Relaxed surfaces of Cu3Sn (Cmcm)

Miller indices refer to the conventional cell with roughly a = 5.5 Å, b = 38.2 Å, c = 4.3 Å. A slab's termination, or an adsorbate's site, needn't be the most stable one. Unless it was free, the lattice is the bulk crystal's, which may come from another functional.

A (281) slab (120 Cu and 40 Sn atoms), relaxed in r2SCAN:
160
Lattice="10.1553 0 0 -0.8049 21.292 0 0 0 23.0798" pbc="T T F"
Sn 7.475 2.098 6.991
Sn 0.923 7.447 7.015
Sn 4.54 12.775 7.026
Sn 8.087 18.129 7.04
Sn 1.281 16.178 7.241
Sn 0.649 0.283 7.327
Sn 4.239 5.605 7.289
Sn 7.856 10.948 7.317
Cu 7.42 20.773 7.323
Cu 2.303 2.449 7.442
Cu 6.814 4.628 7.418
Cu 1.666 4.882 7.368
Cu 0.272 9.967 7.431
Cu 5.285 10.203 7.394
Cu 3.857 15.316 7.418
Cu 8.872 15.551 7.368
Cu 3.006 18.212 7.426
Cu 2.367 20.602 7.413
Cu 5.904 7.755 7.463
Cu 9.511 13.106 7.485
Cu 5.715 0.141 7.618
Cu 10.04 2.961 7.645
Cu 9.341 5.464 7.629
Cu 2.807 10.793 7.649
Cu 6.406 16.112 7.633
Cu 5.604 18.948 7.629
Cu 5.001 2.946 7.715
Cu 3.486 8.279 7.669
Cu 8.606 8.298 7.738
Cu 7.085 13.596 7.658
Cu 0.574 18.835 7.716
Cu 2.093 13.605 7.774
Sn 3.832 1.166 9.216
Cu 8.954 1.219 9.228
Cu 8.231 3.692 9.228
Sn 7.462 6.475 9.211
Sn 0.917 11.803 9.217
Sn 4.559 17.097 9.216
Cu 8.909 19.703 9.247
Cu 3.79 19.766 9.23
Cu 3.167 3.868 9.255
Cu 2.4 6.579 9.287
Cu 1.683 9.042 9.256
Cu 6.778 9.19 9.268
Cu 6.015 11.91 9.314
Cu 5.277 14.364 9.262
Cu 0.248 14.537 9.276
Cu -0.55 17.236 9.31
Cu 5.653 4.464 9.637
Cu 1.215 20.388 9.607
Cu 1.291 1.866 9.669
Cu 6.46 1.928 9.661
Sn 0.593 4.579 9.747
Cu 4.901 7.157 9.684
Cu -0.086 7.271 9.678
Cu 9.259 9.825 9.659
Cu 8.523 12.507 9.727
Cu 3.535 12.579 9.695
Cu 2.716 15.176 9.685
Sn 7.826 15.172 9.733
Cu 1.93 17.843 9.659
Cu 7.174 17.866 9.729
Sn 6.355 20.545 9.727
Sn 4.209 9.886 9.766
Sn 0.202 0.103 11.321
Cu 9.658 2.695 11.29
Cu 4.558 2.766 11.303
Cu 3.117 8.016 11.323
Cu 8.163 8.116 11.304
Cu 1.621 13.44 11.292
Cu 6.714 13.358 11.346
Cu 5.282 18.67 11.337
Cu 0.099 18.754 11.266
Cu 5.284 0.323 11.37
Sn 3.798 5.406 11.352
Cu 8.906 5.708 11.41
Sn 7.402 10.736 11.374
Cu 2.359 11.027 11.42
Sn 0.869 16.093 11.386
Cu 5.97 16.257 11.38
Cu 7.853 0.959 11.734
Cu 2.053 3.289 11.659
Sn 7.166 3.58 11.706
Cu 5.661 8.608 11.67
Sn 0.614 8.91 11.727
Cu 9.283 13.993 11.709
Cu 8.481 16.938 11.743
Cu 7.792 19.351 11.699
Sn 2.738 19.516 11.694
Cu 2.791 0.876 11.787
Cu 6.404 6.2 11.776
Cu 1.295 6.3 11.757
Cu -0.146 11.55 11.777
Cu 4.909 11.621 11.79
Sn 4.21 14.213 11.759
Cu 3.508 16.854 11.814
Sn 0.203 4.43 13.314
Sn 3.819 9.737 13.333
Sn 5.936 20.436 13.347
Cu 0.877 1.738 13.384
Cu 6.044 1.809 13.353
Cu 5.308 4.492 13.42
Cu 4.498 7.045 13.402
Cu 9.666 7.159 13.396
Cu 8.914 9.853 13.443
Cu 8.108 12.388 13.419
Cu 3.12 12.45 13.411
Sn 7.408 15.063 13.353
Cu 6.588 17.742 13.351
Cu 1.677 17.766 13.421
Cu 0.891 20.433 13.395
Cu 2.392 15.22 13.473
Cu 8.553 2.406 13.766
Cu 7.789 5.126 13.812
Cu 2.729 5.274 13.823
Cu 2.012 7.737 13.792
Cu 1.245 10.448 13.824
Cu -0.183 15.842 13.85
Cu 4.854 15.905 13.833
Cu 4.157 18.372 13.77
Cu 3.359 21.071 13.803
Cu 8.485 21.244 13.818
Sn 3.495 2.514 13.863
Sn 7.105 7.841 13.869
Cu 6.336 10.624 13.852
Sn 0.58 13.15 13.864
Cu 5.613 13.097 13.852
Sn 9.203 18.511 13.864
Cu 2.319 0.711 15.306
Cu 5.961 6.018 15.341
Cu 7.483 0.72 15.421
Cu 1.605 3.523 15.431
Cu 0.926 6.037 15.411
Cu 4.527 11.355 15.435
Cu 9.566 11.371 15.365
Cu 3.033 16.773 15.364
Cu 7.356 19.496 15.447
Cu 5.227 8.853 15.451
Cu 8.852 14.175 15.461
Cu 8.158 16.661 15.45
Cu 5.056 1.21 15.594
Cu 4.14 4.349 15.649
Cu 8.663 6.561 15.617
Cu 2.108 11.867 15.638
Cu 9.283 4.113 15.686
Cu 2.746 9.434 15.712
Cu 7.753 9.688 15.662
Cu 1.24 15.006 15.667
Cu 0.601 17.396 15.654
Cu 4.89 20.057 15.712
Cu -0.25 20.292 15.662
Sn 6.711 3.368 15.763
Sn 0.173 8.711 15.791
Sn 3.763 14.033 15.752
Cu 6.342 14.836 15.757
Sn 2.326 19.43 15.839
Sn 5.676 17.48 16.04
Sn 10.027 1.542 16.054
Sn 3.489 6.869 16.065
Sn 7.092 12.218 16.089

A (261) slab (120 Cu and 40 Sn atoms), relaxed in r2SCAN:
160
Lattice="10.1553 0 0 -4.4119 20.4014 0 0 0 25.1384" pbc="T T F"
Sn -2.653 15.871 7.068
Sn 0.589 13.857 7.392
Cu 2.33 15.954 7.516
Sn 3.899 10.654 7.569
Cu 3.177 13.19 7.719
Cu -1.956 13.293 7.672
Cu -0.111 16.434 7.703
Cu 5.007 16.554 7.674
Cu 5.745 13.978 7.856
Sn 0.266 5.462 8.023
Sn 7.161 8.844 8.005
Cu -1.26 10.897 8.001
Cu 6.446 11.483 8.145
Cu -0.416 8.023 8.212
Cu 4.609 8.146 8.17
Cu 1.424 11.449 8.221
Cu 5.254 5.745 8.439
Cu 2.127 8.79 8.376
Sn 6.777 0.063 8.472
Sn 3.582 3.622 8.452
Cu 1.004 2.928 8.578
Cu 2.823 6.289 8.612
Cu 6.171 2.639 8.659
Cu 7.954 6.3 8.669
Cu 8.673 3.528 8.79
Cu 1.615 0.521 8.857
Cu 3.166 17.868 8.909
Sn 5.725 18.772 8.868
Cu 9.346 1.033 9.01
Cu -1.863 17.579 9.045
Cu 4.323 1.045 9.089
Cu 0.67 18.354 9.113
Sn 3.877 15.092 9.4
Cu -1.233 15.143 9.451
Cu 4.606 12.413 9.65
Cu -0.425 12.536 9.679
Cu 1.269 15.871 9.698
Cu 6.498 15.929 9.746
Sn 0.268 9.896 9.95
Cu 5.365 10.012 9.966
Cu 2.029 13.205 9.98
Cu 1.003 7.192 10.123
Cu 6.116 7.323 10.144
Sn 7.128 13.248 10.075
Sn 6.797 4.628 10.301
Cu -2.284 10.638 10.314
Cu 2.869 10.709 10.285
Cu 1.736 4.757 10.373
Cu -1.57 7.973 10.459
Cu 7.562 1.854 10.555
Cu 2.503 2.041 10.563
Sn 3.544 8.067 10.565
Sn -1.205 19.678 10.625
Cu 4.245 5.38 10.723
Cu -0.751 5.461 10.703
Cu 3.868 19.765 10.728
Cu 4.984 2.69 10.878
Sn -0.077 2.791 10.961
Cu 0.65 0.078 11.14
Cu 5.775 0.147 11.104
Cu -0.508 17.018 11.097
Cu 4.66 17.05 11.132
Cu -3.049 17.794 11.306
Sn 2.068 17.867 11.42
Sn 0.186 14.32 11.569
Cu 5.301 14.594 11.622
Cu -2.344 15.288 11.793
Cu 6.069 11.637 11.895
Cu 0.958 11.722 11.883
Cu 2.799 15.137 11.868
Sn 6.759 9.045 12.116
Cu 1.715 9.321 12.16
Cu -1.545 12.316 12.196
Sn 3.553 12.527 12.161
Cu 2.446 6.372 12.293
Cu 7.496 6.432 12.257
Sn 3.143 3.769 12.525
Cu 8.248 4.044 12.545
Cu -0.799 9.923 12.512
Cu 4.261 9.966 12.48
Cu 3.88 1.118 12.626
Cu 4.988 6.997 12.593
Sn -0.063 7.272 12.614
Cu 8.975 1.075 12.658
Cu 0.634 4.669 12.846
Cu 5.74 4.609 12.881
Cu 0.214 19.127 12.943
Cu 1.366 1.72 12.978
Sn 6.477 1.996 13.022
Sn 5.27 18.915 12.978
Cu 2.755 19.805 13.244
Cu 1.013 16.154 13.346
Cu 6.025 16.306 13.271
Cu -2.289 19.72 13.255
Cu 3.523 16.848 13.517
Sn -1.517 17.123 13.569
Sn 6.756 13.575 13.719
Cu 1.718 13.649 13.832
Cu 7.461 10.894 14.034
Cu 2.43 10.963 13.998
Cu -0.823 14.424 14.042
Cu 4.164 14.392 14.007
Sn 3.157 8.25 14.177
Cu 8.251 8.351 14.261
Cu 3.831 5.58 14.435
Cu -1.164 5.661 14.416
Cu 4.955 11.678 14.41
Sn -0.126 11.765 14.513
Sn -0.464 2.974 14.573
Cu 0.577 9 14.575
Cu 5.674 9.187 14.584
Cu 4.651 3.068 14.68
Cu 5.364 0.403 14.824
Cu 1.345 6.284 14.765
Sn 6.438 6.412 14.837
Cu 0.211 0.332 14.854
Cu 7.12 3.718 14.994
Cu 2.078 3.849 15.016
Sn 1.696 18.194 15.063
Cu 7.871 1.029 15.173
Sn 2.812 1.145 15.188
Cu -3.36 18.237 15.158
Cu 2.326 15.514 15.393
Cu -2.6 15.572 15.441
Cu -0.906 18.907 15.459
Cu 4.218 19.03 15.488
Cu -0.098 16.3 15.688
Sn 4.947 16.35 15.738
Cu -1.242 9.996 16.05
Cu -2.002 13.089 16.026
Cu 3.89 10.008 16.129
Cu 0.532 13.864 16.094
Cu 5.658 13.574 16.229
Cu 4.563 7.512 16.349
Cu 1.465 10.52 16.281
Sn 3.099 12.67 16.27
Cu 5.282 4.741 16.47
Cu 0.258 4.752 16.526
Cu 7.065 8.402 16.48
Cu 2.077 8.113 16.561
Cu 7.982 5.296 16.699
Sn -0.502 7.419 16.687
Sn 6.459 10.978 16.666
Cu 0.954 2.251 16.763
Cu 3.496 3.018 16.926
Cu -2.756 19.993 16.918
Cu 8.627 2.894 16.968
Cu 2.378 19.959 16.993
Cu 4.34 0.144 17.138
Sn 6.075 2.197 17.134
Sn 2.815 5.579 17.116
Cu 3.079 17.465 17.282
Cu -1.221 15.009 17.436
Cu 5.646 18.253 17.42
Cu 3.816 14.889 17.464
Cu 0.624 18.149 17.467
Sn 9.337 0.387 17.57
Cu 6.494 15.488 17.622
Sn -1.92 17.586 17.746
Sn 1.321 15.571 18.07

A (0 12 1) slab (120 Cu and 40 Sn atoms), relaxed in r2SCAN:
160
Lattice="5.4653 0 0 2.7327 32.0595 0 0 0 27.0131" pbc="T T F"
Cu 1.391 5.63 7.431
Cu 4.074 5.63 7.431
Sn 2.733 3.407 7.466
Sn 2.734 19.472 7.546
Cu 4.202 21.666 7.491
Cu 6.73 21.666 7.491
Sn 5.465 0.825 7.686
Sn 5.466 16.858 7.657
Cu 2.733 0.806 7.863
Cu 2.733 16.881 7.901
Cu 5.466 3.606 8.027
Cu 5.466 19.631 8.051
Cu 1.437 14.734 8.475
Cu 4.029 14.735 8.476
Cu 4.166 30.751 8.48
Cu 6.764 30.751 8.48
Sn 2.733 9.818 8.621
Cu 1.454 12.128 8.577
Cu 4.011 12.128 8.578
Cu 4.171 28.149 8.615
Cu 6.758 28.149 8.615
Sn 5.465 25.856 8.681
Sn 5.466 7.373 8.765
Sn 2.733 23.379 8.829
Cu 2.733 7.141 8.961
Cu 5.466 23.183 9.012
Cu 5.465 10.103 9.173
Cu 2.732 26.113 9.222
Cu 1.382 2.324 9.689
Cu 4.083 2.324 9.689
Cu 1.414 4.913 9.742
Cu 4.052 4.913 9.743
Cu 4.169 18.331 9.735
Cu 6.762 18.331 9.735
Cu 4.101 20.939 9.807
Cu 6.831 20.939 9.807
Cu 2.733 13.429 10.311
Sn 5.466 13.441 10.297
Sn 2.732 29.494 10.334
Cu 5.465 29.46 10.304
Sn 2.733 0.12 10.408
Sn 2.733 16.136 10.409
Cu 5.465 16.219 10.434
Cu 5.465 0.241 10.461
Cu 1.396 8.612 10.782
Cu 4.07 8.612 10.782
Cu 4.132 24.633 10.841
Cu 6.798 24.632 10.842
Cu 1.452 11.185 10.919
Cu 4.014 11.186 10.92
Cu 4.179 27.216 10.962
Cu 6.751 27.216 10.962
Cu 2.732 3.58 11.532
Cu 5.466 6.476 11.473
Sn 5.465 3.702 11.625
Sn 2.733 6.381 11.565
Cu 5.465 19.622 11.571
Sn 5.466 22.392 11.602
Cu 2.733 22.504 11.582
Sn 2.733 19.692 11.7
Cu 1.372 1.502 12.26
Cu 4.093 1.502 12.261
Cu 1.278 14.839 12.274
Cu 4.186 14.839 12.274
Cu 4.199 17.492 12.257
Cu 6.732 17.492 12.257
Cu 4.077 30.872 12.269
Cu 6.852 30.872 12.269
Cu 2.733 9.78 12.662
Cu 5.465 25.814 12.723
Sn 5.466 9.905 12.757
Sn 2.732 25.926 12.799
Sn 2.732 12.585 12.868
Sn 5.466 28.634 12.879
Cu 5.465 12.674 12.959
Cu 2.733 28.699 12.99
Cu 1.347 7.693 13.418
Cu 4.12 7.693 13.418
Cu 1.37 5.118 13.536
Cu 4.095 5.118 13.536
Cu 4.096 23.717 13.477
Cu 6.836 23.717 13.477
Cu 4.119 21.143 13.595
Cu 6.811 21.142 13.595
Cu 2.732 0.136 14.023
Sn 5.465 0.202 14.134
Cu 5.465 16.162 14.054
Sn 2.733 16.251 14.146
Sn 2.733 2.91 14.214
Cu 5.466 3.022 14.29
Sn 5.465 18.931 14.256
Cu 2.732 19.056 14.351
Cu 1.279 13.996 14.739
Cu 4.187 13.996 14.739
Cu 4.121 30.023 14.744
Cu 6.811 30.022 14.744
Cu 1.267 11.343 14.756
Cu 4.198 11.343 14.756
Cu 4.093 27.333 14.753
Cu 6.838 27.333 14.753
Sn 2.732 9.143 15.313
Cu 2.732 6.331 15.431
Sn 5.465 6.443 15.412
Cu 5.465 9.214 15.443
Sn 2.732 22.454 15.448
Sn 5.466 25.133 15.388
Cu 5.465 22.359 15.54
Cu 2.733 25.255 15.481
Cu 1.286 1.619 16.051
Cu 4.179 1.62 16.051
Cu 6.916 17.649 16.093
Cu 4.013 17.65 16.094
Cu 1.333 4.203 16.172
Cu 4.133 4.203 16.171
Cu 4.069 20.223 16.231
Cu 6.861 20.223 16.231
Cu 5.465 12.616 16.579
Sn 2.733 12.7 16.604
Cu 5.465 28.594 16.552
Sn 2.732 28.716 16.605
Cu 2.733 15.406 16.702
Sn 5.465 15.394 16.717
Cu 2.733 31.435 16.709
Sn 5.466 31.401 16.679
Cu 1.365 7.897 17.207
Cu 4.1 7.897 17.207
Cu 1.296 10.504 17.279
Cu 4.169 10.504 17.278
Cu 4.052 23.923 17.271
Cu 6.879 23.922 17.271
Cu 4.083 26.512 17.325
Cu 6.847 26.511 17.324
Cu 2.733 2.722 17.791
Cu 5.466 18.732 17.84
Cu 5.464 5.652 18.002
Cu 2.732 21.695 18.052
Sn 2.732 5.456 18.184
Sn 5.465 21.463 18.248
Sn 5.466 2.979 18.332
Cu 1.294 0.686 18.399
Cu 4.172 0.687 18.398
Cu 1.454 16.707 18.435
Cu 4.011 16.707 18.436
Sn 2.732 19.018 18.392
Cu 1.436 14.1 18.537
Cu 4.028 14.101 18.538
Cu 4.032 30.144 18.533
Cu 6.9 30.144 18.533
Cu 5.465 9.204 18.962
Cu 5.465 25.229 18.986
Cu 2.732 11.955 19.112
Cu 2.733 28.03 19.15
Sn 5.465 28.01 19.327
Sn 5.465 11.978 19.356
Cu 1.263 7.169 19.522
Cu 4.2 7.169 19.523
Sn 2.732 9.363 19.467
Sn 2.732 25.428 19.548
Cu 4.074 23.205 19.582
Cu 6.856 23.205 19.582

A (261) slab (120 Cu and 40 Sn atoms), relaxed in r2SCAN:
160
Lattice="10.1553 0 0 -4.4119 20.4014 0 0 0 25.1503" pbc="T T F"
Sn 7.514 6.91 7.104
Sn 0.606 4.883 7.407
Sn 3.912 1.598 7.548
Cu 2.362 6.908 7.508
Cu 8.215 4.327 7.641
Cu 3.195 4.142 7.705
Cu -0.092 7.474 7.743
Cu 5.038 7.556 7.711
Cu 5.752 4.922 7.812
Cu 8.908 1.964 7.964
Sn 2.81 20.227 8.047
Cu 6.464 2.471 8.118
Sn 0.873 16.82 8.065
Cu 0.219 19.448 8.119
Cu 1.429 2.421 8.201
Cu 5.338 19.311 8.216
Cu -2.301 20.153 8.349
Sn 4.239 14.88 8.421
Cu 5.957 16.93 8.425
Sn 7.5 11.446 8.519
Cu 1.672 14.285 8.593
Cu -1.614 17.681 8.578
Cu 6.813 14.016 8.683
Cu 3.528 17.574 8.663
Cu -0.811 14.854 8.802
Sn 0.682 9.702 8.885
Cu 2.316 11.869 8.907
Cu 3.223 8.66 9.04
Cu 8.254 8.775 8.978
Cu -0.115 12.374 9.055
Cu 5.741 9.468 9.179
Cu 5.031 12.358 9.177
Sn 3.901 6.024 9.386
Cu -1.219 6.194 9.464
Cu 4.625 3.354 9.646
Cu -0.414 3.537 9.683
Cu 1.332 6.865 9.747
Cu 6.509 6.969 9.713
Sn 0.237 0.871 9.907
Cu 5.372 0.934 9.888
Cu 2.038 4.129 9.964
Sn 7.146 4.282 10.029
Cu -3.419 18.614 10.114
Cu 1.704 18.585 10.14
Cu 7.864 1.621 10.258
Cu 2.87 1.664 10.264
Sn -2.65 15.964 10.307
Cu 2.397 16.14 10.389
Cu 4.161 19.275 10.423
Sn -0.852 19.447 10.535
Cu -1.921 13.24 10.604
Cu 3.189 13.425 10.59
Sn 3.864 10.634 10.721
Cu 4.878 16.755 10.688
Cu -1.174 10.762 10.774
Cu -0.037 16.804 10.771
Cu 5.653 14.098 10.933
Sn 0.614 14.13 10.972
Cu -0.455 8.038 11.096
Cu 4.622 7.976 11.155
Cu 1.331 11.467 11.198
Cu 6.469 11.514 11.164
Cu 2.023 8.717 11.319
Sn 7.151 8.888 11.461
Sn 0.216 5.321 11.571
Cu 5.313 5.518 11.587
Cu 6.049 2.629 11.814
Cu 0.959 2.665 11.839
Cu 7.856 6.211 11.831
Cu 2.79 6.172 11.852
Sn 6.771 0.043 12.064
Cu 1.693 0.238 12.111
Cu 8.613 3.252 12.116
Sn 3.531 3.526 12.156
Cu 3.049 17.809 12.225
Cu -1.936 17.733 12.299
Cu 4.259 0.935 12.436
Cu 9.355 0.875 12.496
Cu -1.246 15.329 12.535
Sn 3.814 15.173 12.557
Cu 0.58 18.454 12.615
Sn 5.675 18.61 12.593
Cu -0.512 12.446 12.715
Cu 4.546 12.506 12.654
Cu 1.27 16.049 12.851
Cu 6.44 15.973 12.926
Sn 0.215 9.855 12.995
Cu 5.288 10.129 13.034
Cu 2.053 13.143 13.04
Sn 7.13 13.338 13.087
Cu 0.956 7.209 13.298
Cu 6.045 7.17 13.319
Cu 2.787 10.716 13.312
Cu -2.302 10.752 13.336
Cu -1.566 7.863 13.564
Sn 3.53 8.06 13.579
Sn 6.75 4.494 13.69
Cu 1.724 4.664 13.832
Cu 2.415 1.914 13.952
Cu 7.432 1.867 13.986
Cu -0.875 5.405 13.996
Cu 4.201 5.343 14.054
Sn -1.28 19.653 14.178
Cu 3.836 19.685 14.217
Cu 4.92 2.619 14.377
Sn -0.117 2.747 14.429
Cu -0.628 16.978 14.379
Cu 5.667 0.141 14.546
Cu 4.612 17.027 14.463
Sn 0.187 14.335 14.615
Cu -3.854 20.358 14.56
Cu 5.329 14.508 14.727
Cu -3.063 17.642 14.761
Sn 1.985 17.819 14.843
Cu 0.876 11.717 14.886
Cu 6.037 11.76 14.893
Cu -2.37 15.197 15.011
Cu 2.753 15.168 15.036
Sn 6.755 9.099 15.122
Cu 1.709 9.252 15.187
Sn 3.51 12.51 15.243
Cu -1.626 12.447 15.262
Cu 7.393 6.412 15.437
Cu 2.414 6.516 15.403
Cu 4.16 9.845 15.468
Cu -0.879 10.027 15.504
Cu 4.965 7.187 15.686
Sn -0.154 7.357 15.764
Cu 8.871 1.023 15.973
Cu 8.161 3.913 15.971
Cu 3.861 1.007 16.096
Cu 0.524 4.721 16.111
Cu 1.43 1.512 16.244
Cu 5.648 4.606 16.172
Sn 3.064 3.679 16.265
Cu 0.145 18.928 16.348
Cu 5.962 16.208 16.487
Cu 2.677 19.767 16.467
Sn 6.401 1.935 16.632
Cu 0.948 16.101 16.573
Cu -2.338 19.497 16.557
Cu 3.533 16.852 16.725
Sn 5.25 18.902 16.729
Cu 1.635 13.629 16.802
Cu 2.317 10.96 16.95
Cu 4.152 14.472 16.934
Cu 7.438 10.91 17.033
Cu -0.884 14.334 17.031
Sn 6.679 13.555 17.104
Sn -1.539 16.962 17.086
Cu 4.993 11.417 17.186
Cu 8.149 8.459 17.338
Cu 8.863 5.825 17.439
Cu 3.838 5.908 17.407
Cu 0.551 9.239 17.445
Cu 5.687 9.054 17.509
Cu 1.384 6.473 17.642
Sn -0.166 11.783 17.602
Sn 3.14 8.498 17.743
Sn 6.388 6.471 18.046

A (081) slab (96 Cu and 32 Sn atoms), relaxed in r2SCAN:
128
Lattice="5.4653 0 0 2.7327 25.7199 0 0 0 26.4581" pbc="T T F"
Cu 4.063 14.607 7.429
Cu 6.87 14.607 7.43
Cu 4.044 21.089 7.436
Cu 6.894 21.089 7.439
Cu 1.457 1.773 7.471
Cu 4.008 1.772 7.471
Cu 1.406 8.179 7.463
Cu 4.062 8.181 7.461
Sn 2.734 5.985 7.875
Sn 2.734 12.416 7.857
Sn 2.735 18.878 7.858
Sn 2.733 25.345 7.928
Cu 5.466 6.362 8.448
Cu 5.467 12.787 8.421
Sn 5.467 16.537 8.445
Cu 5.468 19.251 8.377
Sn 5.464 3.664 8.539
Sn 5.466 10.083 8.534
Sn 5.468 22.983 8.455
Cu 5.466 25.671 8.474
Cu 2.732 3.48 8.741
Cu 2.733 9.907 8.709
Cu 2.734 16.342 8.673
Cu 2.735 22.82 8.745
Cu 4.05 14.327 9.843
Cu 6.882 14.327 9.843
Cu 4.056 20.765 9.842
Cu 6.874 20.767 9.844
Cu 1.337 1.487 9.909
Cu 4.127 1.488 9.91
Cu 1.419 7.893 9.88
Cu 4.044 7.892 9.879
Cu 4.068 18.163 10.208
Cu 6.867 18.165 10.207
Cu 1.419 5.303 10.276
Cu 4.046 5.303 10.277
Cu 1.423 11.743 10.255
Cu 4.045 11.742 10.255
Cu 4.113 24.579 10.286
Cu 6.82 24.582 10.287
Cu 5.466 9.758 11.339
Cu 5.466 16.178 11.264
Cu 5.466 22.581 11.28
Sn 2.732 3.207 11.416
Cu 5.465 3.344 11.38
Sn 2.733 9.657 11.395
Sn 2.733 16.088 11.357
Sn 2.733 22.497 11.412
Cu 2.732 0.435 11.79
Cu 2.733 13.324 11.827
Cu 2.733 19.707 11.765
Cu 2.731 6.882 11.854
Sn 5.464 7 11.92
Sn 5.466 13.437 11.893
Sn 5.466 19.859 11.899
Sn 5.464 0.577 12.007
Cu 1.377 11.374 12.924
Cu 4.088 11.375 12.924
Cu 4.1 17.782 12.878
Cu 6.831 17.783 12.878
Cu 4.224 24.197 12.913
Cu 6.707 24.198 12.914
Cu 1.378 4.937 12.951
Cu 4.084 4.938 12.952
Cu 1.355 8.818 13.534
Cu 4.11 8.818 13.535
Cu 4.114 15.254 13.506
Cu 6.82 15.255 13.507
Cu 4.224 21.715 13.544
Cu 6.707 21.715 13.545
Cu 1.367 2.409 13.58
Cu 4.098 2.41 13.58
Sn 2.734 13.193 14.538
Sn 2.734 19.616 14.451
Sn 2.732 0.333 14.559
Sn 2.732 6.755 14.565
Cu 5.465 6.868 14.631
Cu 5.467 13.311 14.604
Cu 5.464 0.485 14.693
Cu 5.466 19.757 14.668
Sn 5.466 16.986 15.042
Sn 2.733 23.415 15.046
Sn 5.465 4.105 15.101
Cu 2.732 10.434 15.119
Sn 5.465 10.535 15.063
Cu 2.733 16.849 15.079
Cu 2.732 4.014 15.194
Cu 5.465 23.331 15.178
Cu 1.31 8.45 16.203
Cu 4.153 8.451 16.203
Cu 4.152 14.889 16.181
Cu 6.779 14.889 16.182
Cu 4.111 21.331 16.171
Cu 6.818 21.333 16.172
Cu 1.331 2.027 16.251
Cu 4.13 2.029 16.251
Cu 4.071 18.704 16.548
Cu 6.861 18.705 16.549
Cu 1.316 5.865 16.615
Cu 4.148 5.865 16.615
Cu 1.314 12.299 16.578
Cu 4.154 12.3 16.579
Cu 4.057 25.145 16.614
Cu 6.874 25.147 16.616
Cu 5.465 10.285 17.749
Cu 5.466 16.712 17.717
Cu 2.73 23.092 17.713
Cu 5.464 3.851 17.785
Sn 2.732 10.109 17.924
Sn 2.734 16.528 17.919
Sn 2.731 3.655 18.013
Cu 2.731 7.405 18.037
Cu 2.732 13.831 18.01
Cu 5.465 20.241 17.984
Sn 5.462 22.929 18.003
Cu 2.73 0.942 18.081
Sn 2.733 20.567 18.531
Sn 5.463 1.314 18.6
Sn 5.464 7.776 18.601
Sn 5.464 14.207 18.583
Cu 1.328 5.586 19.028
Cu 4.135 5.586 19.029
Cu 1.327 12.013 18.995
Cu 4.136 12.012 18.997
Cu 4.19 18.42 18.987
Cu 6.741 18.419 18.987
Cu 4.037 24.823 19.019
Cu 6.886 24.823 19.022

A (021) slab (72 Cu and 24 Sn atoms), relaxed in r2SCAN:
96
Lattice="5.4653 0 0 2.7327 19.667 0 0 0 26.4848" pbc="T T F"
Sn 2.733 5.622 7.037
Sn 5.466 17.899 7.268
Cu 5.466 5.6 7.368
Cu 4.209 15.711 7.818
Cu 6.724 15.711 7.819
Cu 1.34 7.725 7.966
Cu 4.126 7.726 7.967
Cu 2.734 17.728 8.048
Sn 5.468 2.358 8.068
Sn 2.733 9.953 8.199
Cu 1.332 0.162 8.381
Cu 4.135 0.162 8.381
Cu 2.734 2.225 8.548
Cu 5.467 9.817 8.547
Cu 1.432 4.288 9.046
Cu 4.037 4.287 9.045
Cu 4.175 12.016 9.031
Cu 6.759 12.016 9.033
Sn 2.735 14.201 9.297
Cu 5.467 14.219 9.432
Cu 2.733 6.457 9.796
Sn 5.466 6.438 9.883
Cu 4.071 16.758 10
Cu 6.862 16.759 10.001
Cu 2.733 18.917 10.339
Cu 1.462 8.67 10.404
Cu 4.007 8.671 10.405
Sn 5.466 19.053 10.475
Cu 1.334 1.751 10.628
Cu 4.133 1.751 10.627
Cu 2.733 10.966 10.979
Cu 5.466 3.841 11.148
Sn 5.465 10.882 11.054
Sn 2.735 4.182 11.391
Cu 4.065 13.159 11.444
Cu 6.865 13.158 11.444
Cu 2.732 15.538 11.821
Sn 5.466 15.45 11.913
Cu 1.474 6.642 12.047
Cu 3.991 6.645 12.047
Cu 3.986 17.761 12.35
Cu 6.943 17.762 12.351
Cu 5.467 8.667 12.58
Sn 5.465 0.505 12.707
Cu 2.732 0.73 12.798
Sn 2.735 8.976 12.818
Cu 1.316 2.782 13.156
Cu 4.15 2.78 13.156
Cu 4.048 11.3 13.328
Cu 6.882 11.297 13.329
Sn 5.463 5.104 13.667
Cu 5.466 13.349 13.687
Sn 2.733 13.575 13.778
Cu 2.731 5.412 13.905
Cu 3.987 15.984 14.134
Cu 6.944 15.985 14.135
Cu 1.259 7.437 14.438
Cu 4.207 7.434 14.438
Sn 5.465 18.297 14.572
Cu 2.733 18.208 14.664
Cu 1.333 0.921 15.041
Cu 4.133 0.921 15.041
Sn 5.463 9.898 15.094
Cu 2.732 10.238 15.336
Sn 2.733 3.198 15.431
Cu 5.465 3.114 15.506
Cu 4.065 12.328 15.858
Cu 6.864 12.328 15.857
Sn 5.465 14.693 16.01
Cu 1.271 5.41 16.081
Cu 4.191 5.409 16.08
Cu 2.732 14.829 16.146
Cu 4.069 16.987 16.484
Cu 6.859 16.988 16.485
Sn 2.732 7.641 16.602
Cu 5.465 7.622 16.689
Cu 5.464 19.528 17.052
Sn 2.731 19.546 17.187
Cu 4.161 9.792 17.44
Cu 6.766 9.791 17.439
Cu 1.439 2.063 17.452
Cu 4.023 2.064 17.453
Cu 2.731 4.263 17.938
Cu 5.464 11.855 17.937
Cu 4.063 13.918 18.104
Cu 6.866 13.918 18.103
Sn 5.465 4.126 18.286
Sn 2.73 11.722 18.417
Cu 2.731 16.018 18.437
Cu 1.393 6.355 18.519
Cu 4.072 6.354 18.518
Cu 4.206 18.035 18.666
Cu 6.722 18.035 18.667
Cu 2.732 8.479 19.117
Sn 5.464 15.847 19.216
Sn 5.465 8.457 19.448
